Relaxed structures from a DFT study of gaseous IrH(CO)2; name: dicarbonylhydridoiridium

They can include metastable forms and fragments. An ion may have rearranged or come apart. Learned potentials proposed many of the starting structures.

The neutral form of IrH(CO)2 (2 C, 1 H, 1 Ir and 2 O atoms, singlet), relaxed in ωB97X-D3(BJ):
6
pbc="F F F"
Ir 0.071 0.168 0.545
H 0.232 -1.14 -0.244
C -1.796 -0.209 0.496
O -2.894 -0.43 0.294
C 1.736 0.666 -0.236
O 2.651 0.945 -0.854

The cation of IrH(CO)2 (2 C, 1 H, 1 Ir and 2 O atoms, charge +1, doublet), relaxed in ωB97X-D3(BJ):
6
pbc="F F F"
Ir -0.089 0.355 0.014
H 0.285 -1.13 -0.044
C -1.938 -0.24 0.418
O -2.964 -0.625 0.643
C 1.813 0.738 -0.399
O 2.894 0.902 -0.633

The anion of IrH(CO)2 (2 C, 1 H, 1 Ir and 2 O atoms, charge -1, doublet), relaxed in ωB97X-D3(BJ):
6
pbc="F F F"
Ir -0.16 -0.822 -0.045
H 0.67 -2.215 -0.549
C -1.452 0.364 0.614
O -2.213 1.147 1.015
C 1.18 0.35 -0.417
O 1.975 1.175 -0.619
